Relaxed point defects in Ti5NbC4 (C2/m)

Each is one defect in a periodic cell, named by the atoms that it adds and removes. Nearby atoms may have rearranged, and its site needn't be the most stable one. Unless it was free, the lattice is the bulk crystal's, which may come from another functional.

One interstitial He atom (C24HeNb6Ti30), relaxed in r2SCAN with the lattice free:
61
Lattice="-5.0665 -4.6601 -5.9623 5.0665 -4.6601 5.9623 -8.2425 4.6601 6.0087" pbc="T T T"
Ti -3.409 -6.214 -3.74
Ti -3.422 -3.107 -3.72
Nb -5.842 -4.659 -2.953
C -3.709 -4.657 -2.289
Ti -8.277 -3.107 -2.157
C -6.269 -3.107 -1.412
Ti -10.691 -1.543 -1.068
Ti -4.227 -3.107 -0.967
Ti -6.771 -1.551 -0.001
Ti -13.158 0 0.104
Ti -2.401 -7.767 1.034
Ti -2.396 -4.661 1.026
Ti -2.396 -1.552 1.026
Ti -9.24 -0.055 1.223
C -0.352 -7.767 1.468
C -0.349 -4.66 1.467
C -7.123 -3.107 1.455
C -0.349 -1.554 1.467
C -7.134 0.006 1.452
Ti -5.014 -3.107 2.048
Ti -5.019 0.001 2.068
Ti 1.658 -4.66 2.222
C -2.909 -6.213 2.348
C -2.905 -3.107 2.344
C -2.909 0 2.348
C -9.588 -1.574 2.585
C -9.586 1.553 2.57
Nb -0.775 -6.214 3.009
Nb -7.429 -4.661 3.031
Nb -0.77 -3.107 3.002
Nb -7.429 -1.552 3.031
Nb -7.424 1.553 3.037
C -5.275 -4.662 3.49
C -5.275 -1.552 3.49
C -5.276 1.553 3.516
C 1.358 -6.216 3.673
C 1.358 -3.107 3.668
Ti -3.198 -4.666 3.784
Ti -3.198 -1.547 3.784
Ti -9.843 -3.107 4.011
Ti -9.838 -0.001 4.011
C -1.194 -4.663 4.544
C -1.194 -1.551 4.544
C -7.735 -3.107 4.606
C -7.732 -0.001 4.611
C -7.732 3.108 4.611
Ti -5.668 -3.107 4.841
Ti -5.624 -0.01 4.895
Ti 0.851 -4.665 4.981
Ti 0.851 -1.548 4.981
Ti -1.613 -3.107 5.974
Ti -1.705 -0.002 5.961
He -4.238 -3.107 6.095
Ti -8.091 -1.554 6.066
Ti -8.084 1.553 6.062
Ti -4.157 1.553 7.143
Ti -4.173 -1.498 7.186
C -2.068 -1.559 7.415
Ti 0.048 -1.555 8.03
C -4.521 0.021 8.547
Ti -4.771 -1.553 9.973

One interstitial N atom (C32NNb8Ti40, net moment 2.3 μB), relaxed in r2SCAN with the lattice free:
81
Lattice="-13.3094 0 -0.0191 14.8682 -6.201 -5.9406 -29.7364 0 11.8813" pbc="T T T"
Ti 3.232 -4.719 -3.9
C 5.31 -4.646 -3.502
Nb -5.861 -4.657 -2.977
Nb 0.799 -3.105 -2.978
C -3.725 -4.652 -2.412
C 2.93 -3.094 -2.398
Ti -1.644 -4.649 -2.103
Ti 4.998 -3.11 -2.092
C 0.423 -4.652 -1.427
C -6.24 -3.102 -1.422
C 0.39 -1.552 -1.439
Ti 2.502 -4.64 -1.064
Ti -4.156 -3.101 -1.058
Ti 2.452 -1.481 -1.015
Ti -6.648 -4.647 0.004
Ti -13.307 -3.113 -0.02
Ti -6.663 -1.545 0.004
Ti -13.2 -0.002 0.003
N -11.209 -0.002 0.486
Ti -15.803 -4.644 1.035
Ti -15.802 -1.547 1.043
Ti -9.13 -3.106 1.063
Ti -9.211 -0.002 1.091
C -13.716 -4.651 1.407
C -7.064 -3.1 1.433
C -13.729 -1.553 1.406
C -7.062 -0.002 1.424
Ti -11.636 -1.486 2.041
Ti -11.659 -4.643 2.102
Ti -18.311 -3.101 2.085
Ti -18.305 -0.002 2.085
C -9.577 -4.652 2.411
C -16.223 -3.102 2.396
C -9.559 -1.56 2.438
C -16.225 -0.002 2.401
Nb -20.742 -4.651 2.965
Nb -14.07 -3.1 2.963
Nb -20.729 -1.549 2.964
Nb -14.091 -0.002 2.969
C -18.6 -4.653 3.528
C -11.938 -3.111 3.543
C -18.593 -1.554 3.529
C -11.939 -0.002 3.534
Ti -16.517 -4.656 3.832
Ti -9.87 -3.095 3.848
Ti -16.512 -1.556 3.838
Ti -9.845 -0.002 3.881
C -14.479 -4.654 4.502
C -21.108 -3.103 4.518
C -14.445 -1.554 4.514
C -21.098 -0.002 4.518
Ti -12.416 -4.725 4.926
Ti -19.024 -3.105 4.883
Ti -12.366 -1.565 4.876
Ti -19.018 -0.002 4.884
Ti -21.531 -4.66 5.945
Ti -28.175 -3.092 5.921
Ti -21.516 -1.558 5.944
Ti -28.17 -0.002 5.921
Ti -30.67 -4.659 6.984
Ti -23.998 -3.1 7.004
Ti -30.671 -1.561 6.975
Ti -24.005 -0.002 6.994
C -28.597 -4.653 7.347
C -28.585 -1.554 7.347
C -21.932 -3.106 7.374
C -21.931 -0.002 7.371
Ti -33.179 -3.104 8.025
Ti -26.527 -1.563 8.043
Ti -33.183 -0.002 8.023
C -31.091 -3.104 8.336
C -31.102 -0.002 8.325
C -24.445 -1.554 8.352
Nb -35.61 -1.554 8.906
Nb -28.967 -0.002 8.881
C -33.468 -1.553 9.468
C -26.822 -0.002 9.456
Ti -31.386 -1.549 9.773
Ti -24.726 -0.002 9.785
C -35.978 -0.002 10.452
Ti -33.903 -0.002 10.817

One interstitial B atom (BC32Nb8Ti40, net moment 1.8 μB), relaxed in r2SCAN with the lattice free:
81
Lattice="-13.3349 0 -0.0387 14.8878 -6.204 -5.9372 -29.7757 0 11.8744" pbc="T T T"
Ti 3.23 -4.708 -3.895
C 5.328 -4.653 -3.492
Nb -5.867 -4.664 -2.99
C -3.734 -4.66 -2.426
C 2.928 -3.107 -2.425
Ti -1.65 -4.656 -2.121
Ti 5.002 -3.115 -2.097
C 0.376 -1.563 -1.473
C 0.413 -4.659 -1.447
C -6.259 -3.109 -1.441
Ti 2.493 -4.646 -1.072
Ti -4.171 -3.106 -1.076
Ti 2.459 -1.513 -1.072
Ti -6.658 -4.654 -0.008
Ti 0.002 -3.102 -0.018
Ti -6.663 -1.549 -0.009
B -11.206 -0.008 0.452
Ti -15.831 -4.65 1.002
Ti -15.836 -1.553 1.019
Ti -9.142 -3.091 1.054
Ti -9.158 -0.008 1.092
C -13.744 -4.657 1.371
C -7.074 -3.105 1.424
C -13.764 -1.561 1.382
C -7.039 -0.008 1.427
Ti -11.658 -1.513 2.042
Ti -11.674 -4.647 2.062
Ti -18.343 -3.109 2.062
Ti -18.325 -0.008 2.069
C -9.59 -4.656 2.388
C -16.254 -3.108 2.367
C -9.56 -1.567 2.446
C -16.25 -0.008 2.381
Nb -20.781 -4.659 2.939
Nb -14.102 -3.107 2.931
Nb -20.755 -1.557 2.947
Nb -14.109 -0.008 2.942
C -18.636 -4.663 3.502
C -11.96 -3.114 3.512
C -18.622 -1.561 3.511
C -11.959 -0.008 3.538
Ti -16.551 -4.664 3.798
Ti -9.885 -3.106 3.84
Ti -16.538 -1.565 3.817
Ti -9.859 -0.008 3.869
C -14.512 -4.658 4.464
C -21.146 -3.112 4.496
C -14.475 -1.562 4.49
C -21.135 -0.008 4.501
Ti -12.429 -4.708 4.866
Ti -19.059 -3.115 4.861
Ti -12.395 -1.575 4.865
Ti -19.047 -0.008 4.867
Ti -21.55 -4.671 5.928
Ti -14.886 -3.119 5.919
Ti -21.546 -1.567 5.929
Ti -14.893 -0.008 5.916
Ti -30.718 -1.571 6.939
Ti -30.723 -4.668 6.957
Ti -24.03 -3.13 6.991
Ti -24.028 -0.008 6.974
C -28.652 -4.659 7.319
C -28.631 -1.563 7.308
C -21.962 -3.116 7.361
C -21.962 -0.008 7.36
Ti -33.231 -3.112 7.999
Ti -26.562 -1.574 7.999
Ti -33.238 -0.008 7.994
C -31.142 -3.112 8.305
C -24.478 -1.565 8.325
C -31.153 -0.008 8.286
Nb -29.014 -0.008 8.846
Nb -28.99 -3.114 8.868
Nb -35.669 -1.562 8.876
C -33.523 -1.558 9.439
C -26.859 -0.008 9.399
Ti -31.439 -1.557 9.735
Ti -24.77 -0.008 9.765
C -36.042 -0.008 10.42
Ti -33.96 -0.008 10.789
Ti -43.072 -0.008 11.825

One interstitial Cl atom (C32ClNb8Ti40, net moment 2.9 μB), relaxed in r2SCAN with the lattice free:
81
Lattice="-13.3426 0 -0.0322 14.8993 -6.2184 -5.9695 -29.7986 0 11.939" pbc="T T T"
Ti 3.22 -4.662 -3.919
C 5.316 -4.666 -3.568
Nb -5.88 -4.67 -3.018
C -3.739 -4.669 -2.46
C 2.94 -3.105 -2.455
Ti -1.657 -4.664 -2.169
Ti 5.034 -3.114 -2.121
C 0.376 -4.664 -1.5
C -6.243 -3.117 -1.451
C 0.413 -1.56 -1.464
Ti 2.462 -4.64 -1.181
Ti -4.152 -3.121 -1.092
Ti 2.484 -1.563 -1.078
Ti -6.631 -4.67 -0.012
Ti -0.02 -3.094 -0.036
Ti -6.65 -1.562 -0.013
Ti -15.857 -4.665 1.026
Ti -15.849 -1.561 1.004
Ti -9.145 -0.002 1.043
Ti -9.124 -3.108 1.058
C -13.774 -4.665 1.381
C -7.061 -3.111 1.43
C -13.752 -1.561 1.369
C -7.069 -0.002 1.422
Ti -11.691 -4.655 2.136
Ti -18.352 -3.112 2.07
Ti -11.679 -1.561 2.051
Ti -18.357 -0.002 2.062
C -9.555 -4.657 2.444
C -16.266 -3.111 2.371
C -9.583 -1.557 2.401
C -16.276 -0.002 2.358
Nb -14.124 -3.117 2.93
Nb -14.138 -0.002 2.891
Nb -20.752 -4.656 2.977
Nb -20.779 -1.553 2.952
C -18.622 -4.662 3.53
C -11.959 -3.118 3.514
C -18.638 -1.554 3.509
C -11.979 -0.002 3.473
Ti -16.548 -4.663 3.828
Ti -9.866 -3.109 3.848
Ti -16.557 -1.559 3.801
Ti -9.866 -0.002 3.833
C -14.486 -4.663 4.505
C -21.142 -3.106 4.519
C -14.523 -1.559 4.47
C -21.143 -0.002 4.508
Ti -12.437 -1.583 4.788
Ti -12.415 -4.66 4.892
Ti -19.051 -3.102 4.878
Ti -19.057 -0.002 4.867
Ti -14.919 -3.129 5.934
Ti -15.012 -0.002 5.902
Ti -21.549 -4.661 5.956
Ti -21.53 -1.553 5.958
Cl -26.109 -0.002 6.412
Ti -30.748 -4.662 6.973
Ti -24.024 -3.115 7.027
Ti -30.757 -1.558 6.995
Ti -23.909 -0.002 7.111
C -28.651 -4.662 7.339
C -21.96 -3.112 7.399
C -28.673 -1.558 7.35
C -21.895 -0.002 7.415
Ti -33.251 -3.111 8.039
Ti -26.591 -1.568 8.105
Ti -33.231 -0.002 8.056
C -31.166 -3.112 8.341
C -24.454 -1.566 8.413
C -31.157 -0.002 8.357
Nb -29.023 -3.106 8.899
Nb -35.651 -1.567 8.947
Nb -29.037 -0.002 8.933
C -33.521 -1.561 9.499
C -26.864 -0.002 9.521
Ti -31.447 -1.56 9.798
Ti -24.745 -0.002 9.859
C -36.027 -0.002 10.496
Ti -33.944 -0.002 10.857
Ti -29.808 -0.002 11.908

One interstitial O atom (C32Nb8OTi40, net moment 2.6 μB), relaxed in r2SCAN with the lattice free:
81
Lattice="-13.3043 0 -0.009 14.867 -6.2032 -5.9513 -29.734 0 11.9026" pbc="T T T"
Ti 3.223 -4.695 -3.873
C 5.305 -4.649 -3.518
Nb -5.858 -4.656 -2.972
Nb 0.795 -3.106 -2.977
C -3.721 -4.654 -2.41
C 2.931 -3.098 -2.399
Ti -1.642 -4.653 -2.102
Ti 5.004 -3.109 -2.097
C 0.425 -4.653 -1.424
C -6.232 -3.103 -1.419
C 0.396 -1.55 -1.433
Ti 2.501 -4.647 -1.061
Ti -4.149 -3.101 -1.056
Ti 2.457 -1.506 -1.033
Ti -6.646 -4.651 0.006
Ti -13.305 -3.121 -0.007
Ti -6.657 -1.548 0.006
Ti -13.225 -0.002 0.006
O -11.205 -0.002 0.49
Ti -15.802 -4.649 1.048
Ti -9.129 -3.112 1.066
Ti -15.798 -1.549 1.054
Ti -9.173 -0.002 1.1
C -13.714 -4.654 1.419
C -7.061 -3.103 1.437
C -13.72 -1.552 1.417
C -7.064 -0.002 1.43
Ti -11.659 -4.649 2.112
Ti -18.307 -3.102 2.097
Ti -11.644 -1.513 2.078
Ti -18.305 -0.002 2.097
C -9.575 -4.656 2.419
C -16.221 -3.103 2.407
C -9.562 -1.558 2.433
C -16.223 -0.002 2.409
Nb -20.735 -4.654 2.978
Nb -14.072 -3.102 2.975
Nb -20.725 -1.552 2.979
Nb -14.092 -0.002 2.982
C -18.593 -4.655 3.539
C -18.588 -1.554 3.541
C -11.937 -0.002 3.538
C -11.936 -3.11 3.553
Ti -16.512 -4.658 3.846
Ti -16.509 -1.555 3.849
Ti -9.863 -3.098 3.854
Ti -9.843 -0.002 3.885
C -14.471 -4.658 4.518
C -21.099 -3.105 4.532
C -14.442 -1.554 4.527
C -21.091 -0.002 4.533
Ti -12.41 -4.702 4.918
Ti -19.016 -3.106 4.896
Ti -12.366 -1.561 4.89
Ti -19.013 -0.002 4.896
Ti -28.172 -3.087 5.944
Ti -28.165 -0.002 5.945
Ti -21.524 -4.659 5.958
Ti -21.513 -1.557 5.957
Ti -30.665 -4.659 7.005
Ti -23.996 -3.096 7.017
Ti -30.669 -1.559 6.999
Ti -24.006 -0.002 7.012
C -28.587 -4.656 7.368
C -21.928 -3.105 7.388
C -28.581 -1.554 7.371
C -21.929 -0.002 7.384
Ti -33.174 -3.105 8.048
Ti -33.176 -0.002 8.046
Ti -26.526 -1.559 8.063
C -31.088 -3.104 8.359
C -24.442 -1.552 8.37
C -31.097 -0.002 8.353
Nb -35.602 -1.554 8.929
Nb -28.963 -0.002 8.901
C -33.461 -1.553 9.491
C -26.819 -0.002 9.489
Ti -31.379 -1.55 9.797
Ti -24.719 -0.002 9.805
C -35.966 -0.002 10.479
Ti -33.892 -0.002 10.842

One interstitial F atom (C32FNb8Ti40, net moment 0.9 μB), relaxed in r2SCAN with the lattice free:
81
Lattice="-13.3129 -0.0008 -0.0188 -14.8725 -6.2011 5.953 -29.7443 0.0168 11.9254" pbc="T T T"
Ti -13.33 -0.013 0.012
Ti -9.41 -0.016 1.017
F -7.135 -0.013 1.386
Ti -11.693 -1.566 2.113
C -9.599 -1.565 2.44
C -16.241 -0.024 2.468
Nb -14.127 -3.123 2.994
Nb -14.115 -0.014 3
Nb -20.801 -1.664 3.082
C -18.646 -1.564 3.522
C -11.991 -3.126 3.552
C -11.978 -0.021 3.573
Ti -9.927 -3.134 3.855
Ti -16.567 -1.577 3.868
Ti -9.888 -0.026 3.867
C -14.496 -4.675 4.541
C -21.167 -3.099 4.512
C -21.138 -0.021 4.515
C -14.495 -1.571 4.553
Ti -12.419 -4.681 4.902
Ti -19.065 -3.193 4.932
Ti -12.406 -1.578 4.909
Ti -19.047 -0.035 4.886
Ti -21.45 -4.563 5.884
Ti -28.224 -3.132 5.967
Ti -21.567 -1.538 5.994
Ti -28.218 -0.021 5.971
C -19.462 -4.676 6.464
Ti -24.077 -3.135 7.036
Ti -30.704 -1.565 7.039
Ti -24.069 -0.015 7.021
Ti -30.754 -4.657 7.059
C -28.61 -4.667 7.396
C -22.002 -3.149 7.389
C -28.634 -1.566 7.4
C -21.972 -0.013 7.394
Ti -33.112 -6.142 8.023
Ti -33.204 -3.185 8.007
Ti -26.557 -4.668 8.074
Ti -26.573 -1.562 8.071
Ti -33.225 -0.019 8.079
C -24.467 -4.676 8.394
C -31.119 -3.102 8.419
C -24.486 -1.563 8.378
C -31.146 -0.011 8.382
Nb -22.328 -1.547 8.93
Nb -35.681 -4.575 9.048
Nb -28.982 -3.116 8.959
Nb -29.004 -0.011 8.958
C -33.513 -4.676 9.491
C -26.851 -3.114 9.521
C -33.506 -1.551 9.513
C -26.861 -0.012 9.51
Ti -24.786 -3.112 9.824
Ti -31.437 -1.564 9.83
Ti -24.781 -0.01 9.82
Ti -31.413 -4.655 9.858
C -29.355 -4.665 10.513
C -36.016 -3.136 10.483
C -29.364 -1.56 10.519
C -36.08 -0.013 10.525
Ti -27.271 -4.672 10.87
Ti -33.898 -3.099 10.855
Ti -27.28 -1.558 10.877
Ti -36.426 -1.682 11.823
Ti -36.436 -4.684 11.948
Ti -43.081 -3.101 11.931
Ti -45.583 -4.652 12.981
Ti -38.949 -3.075 12.99
Ti -45.561 -1.55 13
C -43.507 -4.658 13.354
C -36.856 -3.064 13.353
C -43.5 -1.549 13.367
Ti -41.448 -4.659 14.027
Ti -48.106 -3.083 14.024
C -39.368 -4.657 14.328
C -46.017 -3.101 14.339
Nb -37.223 -4.675 14.868
C -48.39 -4.66 15.434
Ti -46.299 -4.661 15.776
Ti -48.865 -6.139 16.857

One interstitial Cu atom (C32CuNb8Ti40, net moment 2.3 μB), relaxed in r2SCAN with the lattice free:
81
Lattice="-13.346 0 -0.0213 14.9079 -6.2181 -5.9874 -29.8159 0 11.9748" pbc="T T T"
Ti 3.203 -4.666 -3.908
C 5.311 -4.666 -3.604
Nb 7.468 -4.666 -3.005
C 2.899 -6.214 -2.484
C -3.747 -4.666 -2.463
C 2.899 -3.117 -2.484
Ti -1.683 -4.666 -2.167
Ti 5.044 -3.089 -2.174
C 0.323 -4.666 -1.494
C -6.233 -3.112 -1.452
C 0.413 -1.561 -1.462
Ti 2.326 -4.666 -1.158
Ti -4.151 -3.111 -1.099
Ti 2.493 -1.598 -1.096
Cu -8.857 -4.666 -0.485
Ti -0.036 -6.216 -0.025
Ti -6.531 -4.666 0.03
Ti -0.036 -3.116 -0.025
Ti -6.659 -1.576 0.003
Ti -15.849 -4.666 1.045
Ti -15.852 -1.569 1.036
Ti -9.15 -0.009 1.045
Ti -9.159 -3.059 1.172
C -13.749 -4.666 1.408
C -13.761 -1.56 1.396
C -7.076 -0.003 1.432
C -7.062 -3.105 1.466
Ti -11.67 -4.666 2.106
Ti -18.354 -3.11 2.112
Ti -11.691 -1.553 2.095
Ti -18.365 -0.008 2.084
C -16.268 -6.216 2.405
C -16.268 -3.115 2.405
C -9.597 -1.537 2.444
C -16.285 -0.007 2.38
C -9.593 -4.666 2.493
Nb -14.158 -0.011 2.936
Nb -20.78 -4.666 3.009
Nb -14.119 -3.111 2.966
Nb -20.779 -1.55 2.994
C -18.641 -1.556 3.543
C -18.637 -4.666 3.561
C -11.979 -3.101 3.557
Ti -16.549 -4.666 3.85
Ti -16.559 -1.559 3.841
Ti -9.864 -0.024 3.814
Ti -9.892 -3.096 3.908
C -14.489 -4.666 4.525
C -14.495 -1.552 4.525
C -21.141 -0.002 4.536
C -21.152 -3.107 4.557
Ti -12.423 -4.666 4.902
Ti -19.064 -3.106 4.91
Ti -12.415 -1.515 4.891
Ti -19.059 -0.002 4.889
Ti -21.553 -4.666 5.988
Ti -14.914 -3.105 5.964
Ti -21.567 -1.538 5.99
Ti -30.77 -4.666 7.011
Ti -24.058 -3.104 7.033
Ti -30.76 -1.545 7.024
Ti -24.067 -0.054 7.159
C -28.679 -4.666 7.37
C -21.984 -3.11 7.419
C -28.669 -1.553 7.384
C -21.97 -0.008 7.454
Ti -33.273 -3.105 8.072
Ti -26.599 -1.56 8.082
Ti -33.262 -0.003 8.099
C -31.193 -3.106 8.367
C -24.505 -1.576 8.431
Nb -29.066 -3.102 8.923
Nb -35.687 -1.563 8.981
Nb -29.027 -0.002 8.953
C -33.549 -1.557 9.531
C -26.887 -0.012 9.545
Ti -31.467 -1.554 9.828
Ti -24.8 -0.017 9.896
C -36.06 -0.006 10.544
Ti -33.972 -0.007 10.898
Ti -29.822 -0.008 11.951

One interstitial Ni atom (C32Nb8NiTi40, net moment 4.2 μB), relaxed in r2SCAN with the lattice free:
81
Lattice="-13.301 0.0444 0.0449 14.908 -6.2613 -6.0501 -29.7745 0.0836 12.1166" pbc="T T T"
Ti -3.43 -6.199 -3.887
C -1.338 -6.199 -3.602
Ti 3.25 -4.742 -3.647
C 5.322 -4.719 -3.485
Nb -5.847 -4.662 -2.966
Nb 0.775 -3.109 -2.986
C -3.708 -4.654 -2.424
C 2.933 -3.129 -2.366
Ti -1.631 -4.647 -2.136
Ti 5.04 -3.134 -2.088
C 0.41 -4.658 -1.436
C -6.203 -3.105 -1.403
C 0.441 -1.536 -1.432
Ti -4.128 -3.097 -1.063
Ti 2.528 -1.549 -1.098
Ti 2.461 -4.693 -0.998
Ti -0.054 -6.185 -0.014
Ti -6.619 -4.666 0.042
Ti -0.019 -3.09 -0.004
Ti -6.66 -1.54 0.021
Ti -15.825 -4.618 1.139
Ti -9.142 -3.099 1.104
Ti -15.795 -1.501 1.107
Ti -9.203 0.022 1.137
C -13.733 -4.617 1.478
C -7.071 -3.103 1.465
C -13.714 -1.501 1.487
C -7.108 0.007 1.458
Ti -11.643 -4.662 2.078
Ti -18.32 -3.061 2.179
Ti -11.67 -1.53 2.188
C -9.563 -4.668 2.436
C -16.228 -6.158 2.528
C -16.239 -3.055 2.467
C -9.584 -1.545 2.476
Nb -7.434 -4.663 3.03
Nb -14.104 -3.083 3.029
Nb -7.441 -1.55 3.03
Nb -14.103 0.039 3.052
C -11.933 -3.084 3.544
C -18.593 -4.612 3.642
C -18.613 -1.498 3.611
C -11.966 -0.046 3.752
Ti -16.509 -4.614 3.944
Ti -9.849 -3.102 3.885
Ti -16.548 -1.474 3.876
Ti -9.858 -0.033 3.978
C -21.097 -3.067 4.642
C -14.522 -1.491 4.59
C -14.384 -4.586 4.651
C -21.091 0.04 4.655
Ti -12.167 -4.701 4.787
Ti -19 -3.057 4.991
Ti -12.46 -1.623 5.007
Ti -19.014 0.052 4.984
Ti -15.257 -2.907 5.967
Ti -28.129 -6.097 6.126
Ti -21.565 -4.616 6.075
Ti -21.518 -1.528 6.091
Ni -26.652 -3.814 6.451
Ti -30.667 -4.565 7.19
Ti -24.088 -3.108 7.201
Ti -30.767 -1.431 7.218
Ti -24.041 0.017 7.151
C -21.978 -3.075 7.524
C -28.673 -1.442 7.542
C -21.966 0.035 7.521
C -28.553 -4.538 7.555
Ti -33.211 -3.019 8.25
Ti -26.575 -1.571 8.171
Ti -33.217 0.092 8.255
C -24.473 -1.54 8.519
C -31.133 -3.012 8.557
Nb -22.33 -1.52 9.084
Nb -28.985 0.083 9.103
C -26.822 -0.013 9.544
C -33.496 -1.461 9.698
Ti -24.756 0.021 9.923
Ti -31.413 -1.454 10.015
C -36.012 0.091 10.691
Ti -33.936 0.096 11.053

One interstitial Co atom (C32CoNb8Ti40, net moment 2.6 μB), relaxed in r2SCAN with the lattice free:
81
Lattice="-13.3212 0 0.1017 14.9354 -6.2359 -6.0796 -29.8709 0 12.1593" pbc="T T T"
C 7.774 -6.221 -4.681
Ti 3.233 -4.679 -3.861
C 5.304 -4.679 -3.664
Nb 7.451 -4.679 -3.098
Nb 0.802 -6.235 -2.987
Nb 0.802 -3.123 -2.987
C -3.717 -4.679 -2.417
C 2.947 -3.12 -2.41
Ti -1.628 -4.679 -2.105
Ti 5.04 -3.121 -2.134
C -6.212 -6.231 -1.4
C 0.429 -4.679 -1.425
C -6.212 -3.126 -1.4
C 0.421 -1.565 -1.421
Ti -4.129 -6.227 -1.06
Ti 2.511 -4.679 -1.07
Ti -4.129 -3.131 -1.06
Ti 2.481 -1.586 -1.066
Ti -6.649 -4.679 0.024
Ti -13.317 -3.122 0.121
Ti -6.635 -1.57 0.058
Ti -13.314 0 0.118
Ti -9.218 -6.209 1.184
Ti -15.824 -4.679 1.175
Ti -9.218 -3.149 1.184
Ti -15.832 -1.562 1.179
Ti -9.336 -0.243 1.179
C -7.109 -6.233 1.461
C -7.109 -3.124 1.461
C -13.755 -1.566 1.546
C -13.744 -4.679 1.553
Ti -18.339 -3.115 2.212
Ti -18.358 -0.008 2.231
Ti -11.691 -4.679 2.253
Ti -11.705 -1.599 2.255
C -16.26 -3.118 2.527
C -16.273 -0.002 2.532
C -9.596 -4.679 2.576
C -9.633 -1.655 2.622
Nb -7.413 -4.679 3
Nb -14.131 -6.232 3.11
Nb -14.131 -3.126 3.11
Nb -20.784 -1.565 3.141
C -18.605 -4.679 3.646
C -11.986 -6.23 3.704
C -11.986 -3.128 3.704
C -18.633 -1.545 3.658
C -11.989 -0.001 3.669
Ti -9.896 -0.001 3.946
Ti -16.543 -4.679 3.965
Ti -16.553 -1.556 3.971
Ti -23.188 -6.176 4.154
Ti -23.188 -3.182 4.154
C -14.497 -4.679 4.667
C -21.06 -3.104 4.681
C -14.514 -1.557 4.658
Ti -18.988 -3.097 4.997
Ti -12.455 -1.536 5.014
Ti -25.712 -4.679 5.149
Ti -21.215 -4.679 6.061
Ti -21.57 -1.552 6.138
Ti -28.249 -3.122 6.197
Ti -28.253 0.001 6.201
Co -23.342 -4.679 6.48
Ti -30.794 -4.679 7.258
Ti -24.272 -2.878 7.259
Ti -30.767 -1.56 7.259
C -22.097 -3.137 7.479
C -28.706 -4.679 7.616
C -28.691 -1.556 7.626
Ti -33.293 -3.114 8.311
Ti -26.641 -1.523 8.335
Ti -33.274 -0.006 8.292
C -31.209 -3.12 8.612
C -31.195 -0.004 8.606
C -24.568 -1.467 8.702
Nb -35.72 -1.557 9.221
C -33.569 -1.577 9.737
Ti -31.489 -1.566 10.05
C -35.995 -0.017 10.761
Ti -33.923 -0.024 11.076
